Relaxed structures from a DFT study of V on Si's site at the 30° Shockley partial in Si (Fd-3m)

They can include metastable forms and reference structures, such as a clean host or a free molecule. Learned potentials proposed many of the starting structures, and made any amorphous part.

The defect in the perfect supercell (Si575V, charge +1, net moment 1.6 μB), relaxed in r2SCAN:
576
Lattice="20.0042 -18.8602 0 20.0042 18.8602 0 0 0 15.3993" pbc="T T T"
Si 20.005 -16.502 0
Si 22.227 -15.717 0
Si 15.559 -13.359 -0.001
Si 22.228 -13.358 -0.001
Si 17.781 -12.575 0
Si 24.45 -12.573 0
Si 11.114 -10.215 -0.001
Si 17.782 -10.216 -0.001
Si 24.451 -10.214 -0.001
Si 13.336 -9.431 0
Si 20.004 -9.431 0
Si 26.674 -9.427 0
Si 13.336 -7.072 -0.001
Si 20.002 -7.073 -0.001
Si 26.652 -7.068 0.01
Si 8.892 -6.286 0
Si 15.558 -6.288 0
Si 22.223 -6.287 0.001
Si 28.868 -6.279 0.014
Si 8.891 -3.928 -0.001
Si 15.558 -3.93 -0.001
Si 22.225 -3.929 0
Si 28.885 -3.921 0.003
Si 35.566 -3.933 0.003
Si 4.446 -3.143 0
Si 11.113 -3.143 0
Si 17.78 -3.145 0
Si 24.446 -3.143 0.001
Si 31.101 -3.119 0.015
Si 4.446 -0.784 -0.001
Si 11.113 -0.785 -0.001
Si 17.781 -0.787 -0.001
Si 24.448 -0.784 0
Si 31.107 -0.766 0.01
Si 37.786 -0.785 0
Si 0 0 0
Si 6.668 0.001 0
Si 13.336 -0.001 0
Si 20.003 -0.002 0
Si 26.669 0.002 0.002
Si 33.337 -0.002 0.001
Si 6.668 2.359 -0.001
Si 13.336 2.357 -0.001
Si 20.004 2.357 -0.001
Si 26.671 2.36 0
Si 33.34 2.357 -0.001
Si 8.89 3.144 0
Si 15.56 3.138 0.001
Si 22.226 3.143 0
Si 28.893 3.147 0.001
Si 35.562 3.142 0
Si 8.891 5.502 -0.001
Si 15.562 5.495 0.001
Si 22.228 5.501 0
Si 28.895 5.504 0
Si 11.114 6.287 0.001
Si 17.783 6.283 0.001
Si 24.45 6.287 0
Si 31.117 6.287 0
Si 11.119 8.645 0.002
Si 17.787 8.641 0.001
Si 24.451 8.646 0
Si 13.351 9.402 0.011
Si 20.008 9.429 0.001
Si 26.673 9.431 0
Si 20.011 11.788 0.001
Si 26.674 11.79 -0.001
Si 15.591 12.568 0.011
Si 22.232 12.574 0.001
Si 22.229 14.932 0
Si 17.783 15.716 0.001
Si 13.391 11.75 0.054
Si 18.892 -15.718 1.925
Si 18.893 -13.359 1.924
Si 25.562 -13.358 1.924
Si 14.447 -12.574 1.925
Si 21.115 -12.575 1.925
Si 14.448 -10.216 1.924
Si 21.116 -10.216 1.924
Si 27.785 -10.214 1.924
Si 10.003 -9.43 1.925
Si 16.67 -9.431 1.925
Si 23.337 -9.431 1.925
Si 10.003 -7.071 1.924
Si 16.669 -7.073 1.924
Si 23.329 -7.072 1.929
Si 30.003 -7.072 1.922
Si 12.225 -6.287 1.925
Si 18.891 -6.289 1.925
Si 25.547 -6.285 1.934
Si 32.224 -6.283 1.927
Si 5.558 -3.927 1.924
Si 12.225 -3.929 1.924
Si 18.892 -3.93 1.924
Si 25.556 -3.927 1.927
Si 32.228 -3.924 1.922
Si 7.78 -3.143 1.925
Si 14.447 -3.145 1.925
Si 21.113 -3.144 1.925
Si 27.777 -3.139 1.929
Si 34.452 -3.145 1.925
Si 1.112 -0.784 1.925
Si 7.78 -0.784 1.924
Si 14.447 -0.786 1.924
Si 21.115 -0.786 1.924
Si 27.78 -0.78 1.928
Si 34.451 -0.786 1.925
Si 3.334 0.001 1.925
Si 10.002 0 1.925
Si 16.67 -0.003 1.925
Si 23.336 0 1.926
Si 29.999 0.013 1.934
Si 36.673 -0.001 1.925
Si 3.335 2.359 1.924
Si 10.002 2.358 1.924
Si 16.671 2.354 1.925
Si 23.338 2.359 1.924
Si 30.003 2.368 1.929
Si 36.674 2.357 1.925
Si 5.557 3.144 1.925
Si 12.225 3.141 1.925
Si 18.893 3.141 1.925
Si 25.56 3.145 1.926
Si 32.228 3.144 1.926
Si 12.226 5.499 1.925
Si 18.895 5.499 1.925
Si 25.561 5.503 1.924
Si 32.229 5.502 1.925
Si 7.78 6.288 1.925
Si 14.453 6.271 1.931
Si 21.116 6.286 1.925
Si 27.783 6.289 1.925
Si 14.459 8.625 1.934
Si 21.119 8.644 1.925
Si 27.785 8.647 1.924
Si 10.003 9.431 1.925
Si 16.676 9.425 1.927
Si 23.34 9.43 1.925
Si 16.693 11.785 1.935
Si 23.342 11.789 1.925
Si 18.909 12.573 1.932
Si 25.564 12.575 1.925
Si 18.897 14.931 1.926
Si 21.118 15.717 1.926
Si 20.004 -16.502 3.849
Si 22.226 -15.717 3.85
Si 15.559 -13.36 3.849
Si 22.227 -13.358 3.849
Si 17.781 -12.575 3.85
Si 24.45 -12.573 3.85
Si 11.114 -10.215 3.849
Si 17.781 -10.216 3.849
Si 24.45 -10.215 3.849
Si 13.336 -9.431 3.85
Si 20.003 -9.432 3.85
Si 26.672 -9.429 3.85
Si 13.335 -7.072 3.849
Si 8.893 -6.286 3.85
Si 15.557 -6.288 3.849
Si 28.894 -6.287 3.85
Si 8.892 -3.928 3.849
Si 15.558 -3.93 3.849
Si 28.895 -3.928 3.849
Si 35.564 -3.929 3.85
Si 11.114 -3.143 3.85
Si 17.78 -3.146 3.849
Si 31.118 -3.143 3.85
Si 4.446 -0.784 3.849
Si 11.113 -0.785 3.849
Si 17.781 -0.788 3.849
Si 37.786 -0.786 3.85
Si 6.668 0.001 3.85
Si 13.336 -0.002 3.85
Si 20.003 -0.002 3.85
Si 6.668 2.359 3.849
Si 13.336 2.356 3.85
Si 20.005 2.357 3.849
Si 33.34 2.358 3.85
Si 8.891 3.144 3.85
Si 22.226 3.143 3.85
Si 8.891 5.502 3.849
Si 22.228 5.501 3.849
Si 11.114 6.286 3.85
Si 24.45 6.288 3.85
Si 11.115 8.645 3.849
Si 24.452 8.646 3.849
Si 13.338 9.428 3.848
Si 26.674 9.432 3.85
Si 26.675 11.79 3.849
Si 15.561 12.572 3.849
Si 20 -7.073 3.851
Si 26.67 -7.071 3.85
Si 22.22 -6.287 3.853
Si 22.224 -3.929 3.85
Si 4.447 -3.142 3.85
Si 24.445 -3.142 3.852
Si 24.447 -0.784 3.85
Si 31.116 -0.783 3.85
Si 0 -0.001 3.85
Si 26.669 0.003 3.852
Si 33.339 -0.001 3.85
Si 26.671 2.361 3.851
Si 15.561 3.136 3.852
Si 28.892 3.15 3.853
Si 35.562 3.142 3.85
Si 15.563 5.492 3.854
Si 28.894 5.506 3.851
Si 17.784 6.283 3.851
Si 31.117 6.287 3.85
Si 17.786 8.642 3.852
Si 20.008 9.429 3.851
Si 13.336 11.788 3.851
Si 20.015 11.787 3.855
Si 22.234 12.574 3.852
Si 22.23 14.933 3.85
Si 17.782 15.716 3.85
Si 18.892 -15.718 5.775
Si 18.893 -13.359 5.774
Si 25.561 -13.358 5.774
Si 14.447 -12.574 5.775
Si 21.115 -12.574 5.775
Si 14.447 -10.216 5.774
Si 21.115 -10.216 5.774
Si 27.785 -10.214 5.774
Si 10.003 -9.429 5.775
Si 16.669 -9.432 5.775
Si 23.338 -9.431 5.775
Si 10.003 -7.071 5.774
Si 16.667 -7.073 5.774
Si 23.336 -7.072 5.774
Si 30.006 -7.071 5.775
Si 12.225 -6.287 5.775
Si 18.888 -6.288 5.775
Si 25.558 -6.287 5.775
Si 32.228 -6.286 5.775
Si 5.559 -3.927 5.774
Si 12.225 -3.929 5.774
Si 18.89 -3.93 5.774
Si 25.56 -3.928 5.774
Si 32.228 -3.928 5.775
Si 7.781 -3.142 5.775
Si 14.447 -3.145 5.775
Si 21.112 -3.144 5.775
Si 27.783 -3.144 5.775
Si 34.452 -3.145 5.775
Si 1.112 -0.785 5.774
Si 7.78 -0.784 5.774
Si 14.447 -0.787 5.774
Si 21.114 -0.785 5.774
Si 27.782 -0.784 5.775
Si 34.451 -0.786 5.775
Si 3.334 0 5.775
Si 10.002 0 5.775
Si 16.67 -0.006 5.774
Si 23.335 0.001 5.775
Si 30.004 0.002 5.775
Si 36.673 -0.002 5.775
Si 3.334 2.359 5.774
Si 10.002 2.359 5.774
Si 16.673 2.351 5.774
Si 23.337 2.359 5.774
Si 30.005 2.361 5.775
Si 36.674 2.357 5.774
Si 5.556 3.144 5.775
Si 12.225 3.142 5.775
Si 18.893 3.14 5.775
Si 25.559 3.146 5.775
Si 32.228 3.143 5.775
Si 12.226 5.501 5.774
Si 18.896 5.499 5.774
Si 25.561 5.504 5.774
Si 32.229 5.502 5.774
Si 7.78 6.287 5.775
Si 14.449 6.284 5.775
Si 21.117 6.285 5.775
Si 27.782 6.291 5.775
Si 14.449 8.644 5.774
Si 21.12 8.644 5.774
Si 27.784 8.648 5.774
Si 10.003 9.43 5.775
Si 16.672 9.428 5.775
Si 23.341 9.43 5.775
Si 16.671 11.787 5.775
Si 23.346 11.789 5.774
Si 18.895 12.572 5.775
Si 25.566 12.575 5.775
Si 18.894 14.931 5.775
Si 21.116 15.716 5.775
Si 20.004 -16.502 7.699
Si 22.226 -15.717 7.7
Si 15.559 -13.36 7.699
Si 22.227 -13.359 7.699
Si 17.781 -12.575 7.7
Si 24.449 -12.573 7.7
Si 11.114 -10.215 7.699
Si 17.781 -10.217 7.699
Si 24.45 -10.215 7.699
Si 13.336 -9.431 7.7
Si 20.003 -9.432 7.7
Si 26.672 -9.43 7.7
Si 13.335 -7.072 7.699
Si 20 -7.073 7.698
Si 26.67 -7.071 7.699
Si 8.893 -6.286 7.7
Si 15.557 -6.288 7.7
Si 22.22 -6.287 7.697
Si 28.894 -6.287 7.7
Si 8.892 -3.928 7.699
Si 15.558 -3.93 7.699
Si 22.224 -3.929 7.698
Si 28.894 -3.928 7.7
Si 35.564 -3.929 7.7
Si 4.447 -3.142 7.7
Si 11.114 -3.143 7.7
Si 17.78 -3.146 7.7
Si 24.445 -3.142 7.698
Si 31.117 -3.143 7.701
Si 4.446 -0.784 7.699
Si 11.113 -0.785 7.699
Si 17.781 -0.788 7.699
Si 24.447 -0.784 7.698
Si 31.116 -0.783 7.699
Si 37.786 -0.786 7.7
Si -0.001 -0.001 7.7
Si 6.668 0.001 7.7
Si 13.336 -0.002 7.699
Si 20.003 -0.002 7.7
Si 26.669 0.003 7.698
Si 33.339 -0.001 7.7
Si 6.668 2.359 7.699
Si 13.336 2.356 7.698
Si 20.005 2.357 7.699
Si 26.671 2.361 7.698
Si 33.34 2.358 7.699
Si 8.891 3.144 7.7
Si 15.561 3.135 7.697
Si 22.226 3.143 7.7
Si 28.892 3.149 7.697
Si 35.562 3.142 7.7
Si 8.891 5.502 7.699
Si 15.563 5.492 7.694
Si 22.228 5.501 7.7
Si 28.894 5.506 7.698
Si 11.114 6.286 7.7
Si 17.784 6.283 7.699
Si 24.45 6.288 7.7
Si 31.117 6.287 7.7
Si 11.115 8.645 7.7
Si 17.786 8.642 7.697
Si 24.452 8.646 7.7
Si 13.338 9.428 7.702
Si 20.008 9.429 7.699
Si 26.674 9.432 7.7
Si 13.336 11.788 7.699
Si 20.015 11.787 7.695
Si 26.675 11.79 7.7
Si 15.561 12.572 7.702
Si 22.234 12.574 7.698
Si 22.23 14.933 7.699
Si 17.782 15.715 7.7
Si 18.892 -15.718 9.625
Si 18.893 -13.36 9.624
Si 25.562 -13.358 9.624
Si 14.447 -12.574 9.625
Si 21.115 -12.575 9.624
Si 14.447 -10.216 9.624
Si 21.115 -10.216 9.624
Si 27.785 -10.214 9.624
Si 10.003 -9.43 9.625
Si 16.67 -9.432 9.625
Si 23.337 -9.431 9.624
Si 10.003 -7.071 9.624
Si 16.669 -7.073 9.624
Si 23.329 -7.072 9.62
Si 30.003 -7.072 9.627
Si 12.225 -6.287 9.625
Si 18.89 -6.289 9.625
Si 25.547 -6.285 9.617
Si 32.224 -6.283 9.625
Si 5.558 -3.927 9.624
Si 12.225 -3.929 9.624
Si 18.892 -3.93 9.624
Si 25.555 -3.927 9.622
Si 32.228 -3.924 9.628
Si 7.78 -3.143 9.625
Si 14.447 -3.145 9.625
Si 21.113 -3.144 9.624
Si 27.777 -3.139 9.621
Si 34.452 -3.145 9.626
Si 1.112 -0.785 9.624
Si 7.78 -0.784 9.624
Si 14.447 -0.787 9.624
Si 21.115 -0.786 9.624
Si 27.78 -0.78 9.622
Si 34.451 -0.786 9.625
Si 3.334 0 9.625
Si 10.002 0 9.624
Si 16.67 -0.003 9.624
Si 23.336 0 9.624
Si 29.999 0.012 9.617
Si 36.673 -0.001 9.625
Si 3.334 2.359 9.624
Si 10.002 2.358 9.624
Si 16.671 2.354 9.623
Si 23.338 2.359 9.624
Si 30.003 2.367 9.62
Si 36.674 2.357 9.624
Si 5.557 3.144 9.625
Si 12.225 3.141 9.624
Si 18.893 3.141 9.624
Si 25.56 3.145 9.624
Si 32.228 3.144 9.625
Si 12.226 5.499 9.623
Si 18.895 5.499 9.624
Si 25.561 5.503 9.624
Si 32.229 5.502 9.624
Si 7.78 6.287 9.625
Si 14.453 6.271 9.618
Si 21.116 6.286 9.625
Si 27.783 6.289 9.625
Si 14.459 8.624 9.614
Si 21.119 8.644 9.624
Si 27.785 8.647 9.624
Si 10.003 9.43 9.625
Si 16.676 9.425 9.623
Si 23.34 9.43 9.625
Si 16.693 11.785 9.615
Si 23.342 11.789 9.624
Si 18.909 12.573 9.619
Si 25.563 12.575 9.625
Si 18.896 14.931 9.624
Si 21.118 15.717 9.624
Si 20.005 -16.502 11.549
Si 22.227 -15.717 11.549
Si 15.559 -13.36 11.549
Si 22.227 -13.358 11.549
Si 17.781 -12.575 11.549
Si 24.45 -12.573 11.549
Si 11.114 -10.215 11.549
Si 17.781 -10.216 11.549
Si 24.451 -10.214 11.549
Si 13.336 -9.431 11.55
Si 20.004 -9.431 11.549
Si 26.673 -9.427 11.549
Si 13.336 -7.073 11.549
Si 20.002 -7.073 11.549
Si 26.652 -7.068 11.539
Si 8.892 -6.286 11.55
Si 15.558 -6.288 11.55
Si 22.223 -6.287 11.549
Si 28.867 -6.279 11.536
Si 8.891 -3.928 11.549
Si 15.558 -3.93 11.549
Si 22.225 -3.929 11.549
Si 28.885 -3.921 11.546
Si 35.565 -3.934 11.547
Si 4.446 -3.143 11.55
Si 11.113 -3.143 11.549
Si 17.78 -3.145 11.549
Si 24.446 -3.143 11.549
Si 31.101 -3.119 11.536
Si 4.446 -0.784 11.549
Si 11.113 -0.785 11.549
Si 17.781 -0.787 11.549
Si 24.448 -0.784 11.549
Si 31.107 -0.766 11.54
Si 37.786 -0.786 11.549
Si 0 0 11.55
Si 6.668 0 11.549
Si 13.336 -0.001 11.549
Si 20.003 -0.002 11.549
Si 26.669 0.002 11.549
Si 33.337 -0.002 11.55
Si 6.668 2.359 11.549
Si 13.336 2.357 11.549
Si 20.004 2.357 11.549
Si 26.671 2.36 11.549
Si 33.34 2.358 11.549
Si 8.89 3.143 11.549
Si 15.56 3.138 11.549
Si 22.226 3.143 11.55
Si 28.893 3.146 11.549
Si 35.562 3.142 11.55
Si 8.891 5.502 11.549
Si 15.562 5.495 11.547
Si 22.228 5.502 11.549
Si 28.895 5.504 11.549
Si 11.114 6.286 11.549
Si 17.783 6.283 11.549
Si 24.45 6.287 11.55
Si 31.117 6.287 11.55
Si 11.119 8.645 11.546
Si 17.787 8.641 11.548
Si 24.451 8.646 11.549
Si 13.352 9.401 11.539
Si 20.008 9.429 11.549
Si 26.673 9.431 11.55
Si 13.39 11.749 11.497
Si 20.011 11.788 11.548
Si 26.674 11.79 11.549
Si 15.59 12.568 11.54
Si 22.232 12.574 11.549
Si 22.229 14.932 11.549
Si 17.783 15.716 11.549
Si 18.893 -15.717 13.475
Si 18.893 -13.358 13.474
Si 25.56 -13.359 13.474
Si 14.447 -12.574 13.475
Si 21.116 -12.574 13.474
Si 14.448 -10.216 13.474
Si 21.116 -10.215 13.474
Si 27.785 -10.217 13.474
Si 10.002 -9.43 13.474
Si 16.67 -9.431 13.474
Si 23.338 -9.43 13.475
Si 10.003 -7.071 13.474
Si 16.669 -7.073 13.474
Si 23.334 -7.071 13.474
Si 29.926 -7.077 13.474
Si 12.225 -6.287 13.474
Si 18.891 -6.288 13.474
Si 25.555 -6.284 13.475
V 32.233 -6.285 13.475
Si 5.558 -3.927 13.474
Si 12.225 -3.929 13.474
Si 18.892 -3.93 13.474
Si 25.556 -3.926 13.474
Si 32.208 -3.846 13.475
Si 7.78 -3.142 13.474
Si 14.447 -3.145 13.474
Si 21.114 -3.144 13.475
Si 27.777 -3.139 13.475
Si 34.46 -3.146 13.475
Si 1.111 -0.785 13.474
Si 7.78 -0.784 13.474
Si 14.447 -0.786 13.474
Si 21.115 -0.786 13.474
Si 27.78 -0.781 13.474
Si 34.454 -0.784 13.474
Si 3.333 0 13.474
Si 10.002 0 13.474
Si 16.67 -0.003 13.474
Si 23.337 0 13.475
Si 30.001 0.005 13.475
Si 36.676 0.001 13.475
Si 3.334 2.358 13.474
Si 10.002 2.359 13.474
Si 16.671 2.355 13.474
Si 23.338 2.359 13.474
Si 30.004 2.362 13.474
Si 36.675 2.359 13.474
Si 5.556 3.143 13.474
Si 12.225 3.143 13.474
Si 18.893 3.141 13.474
Si 25.56 3.144 13.475
Si 32.228 3.143 13.475
Si 12.226 5.502 13.474
Si 18.894 5.499 13.474
Si 25.561 5.503 13.474
Si 32.229 5.502 13.474
Si 7.778 6.285 13.474
Si 14.451 6.279 13.474
Si 21.116 6.286 13.475
Si 27.783 6.288 13.475
Si 14.457 8.634 13.474
Si 21.118 8.644 13.474
Si 27.784 8.646 13.474
Si 10.009 9.425 13.474
Si 16.677 9.425 13.475
Si 23.34 9.43 13.475
Si 16.683 11.783 13.475
Si 23.342 11.789 13.474
Si 18.901 12.571 13.475
Si 25.563 12.574 13.474
Si 18.894 14.93 13.474
Si 21.116 15.716 13.475
